Relaxed crystal structures

Sm4RhTl (F-43m), relaxed in r2SCAN:
{"group": "F-43m", "cell": {"a": 13.897}, "sites": [["Sm", "16e", 0.0992, 0.0992, 0.0992], ["Sm", "24f", 0.3096, 0, 0], ["Sm", "24g", 0.5598, 0.25, 0.25], ["Rh", "16e", 0.892, 0.892, 0.892], ["Tl", "16e", 0.335, 0.335, 0.335]]}

Sm4IrTl (F-43m), relaxed in r2SCAN:
{"group": "F-43m", "cell": {"a": 13.913}, "sites": [["Sm", "16e", 0.0986, 0.0986, 0.0986], ["Sm", "24f", 0.3079, 0, 0], ["Sm", "24g", 0.5589, 0.25, 0.25], ["Ir", "16e", 0.8912, 0.8912, 0.8912], ["Tl", "16e", 0.3352, 0.3352, 0.3352]]}

Tm4RhAg (F-43m), relaxed in r2SCAN:
{"group": "F-43m", "cell": {"a": 13.191}, "sites": [["Tm", "16e", 0.1036, 0.1036, 0.1036], ["Tm", "24f", 0.3146, 0, 0], ["Tm", "24g", 0.5622, 0.25, 0.25], ["Rh", "16e", 0.894, 0.894, 0.894], ["Ag", "16e", 0.3318, 0.3318, 0.3318]]}

Er4PtCd (F-43m), relaxed in r2SCAN:
{"group": "F-43m", "cell": {"a": 13.482}, "sites": [["Er", "16e", 0.1024, 0.1024, 0.1024], ["Er", "24f", 0.314, 0, 0], ["Er", "24g", 0.5599, 0.25, 0.25], ["Pt", "16e", 0.8932, 0.8932, 0.8932], ["Cd", "16e", 0.3316, 0.3316, 0.3316]]}

Ho4RhIn (F-43m), relaxed in r2SCAN:
{"group": "F-43m", "cell": {"a": 13.532}, "sites": [["Ho", "16e", 0.099, 0.099, 0.099], ["Ho", "24f", 0.3118, 0, 0], ["Ho", "24g", 0.5612, 0.25, 0.25], ["Rh", "16e", 0.8921, 0.8921, 0.8921], ["In", "16e", 0.3328, 0.3328, 0.3328]]}

Sm4RhIn (F-43m), relaxed in r2SCAN:
{"group": "F-43m", "cell": {"a": 13.884}, "sites": [["Sm", "16e", 0.099, 0.099, 0.099], ["Sm", "24f", 0.3111, 0, 0], ["Sm", "24g", 0.559, 0.25, 0.25], ["Rh", "16e", 0.8919, 0.8919, 0.8919], ["In", "16e", 0.3315, 0.3315, 0.3315]]}

Ho4RhTl (F-43m), relaxed in r2SCAN:
{"group": "F-43m", "cell": {"a": 13.536}, "sites": [["Ho", "16e", 0.0998, 0.0998, 0.0998], ["Ho", "24f", 0.3104, 0, 0], ["Ho", "24g", 0.5615, 0.25, 0.25], ["Rh", "16e", 0.8925, 0.8925, 0.8925], ["Tl", "16e", 0.3362, 0.3362, 0.3362]]}
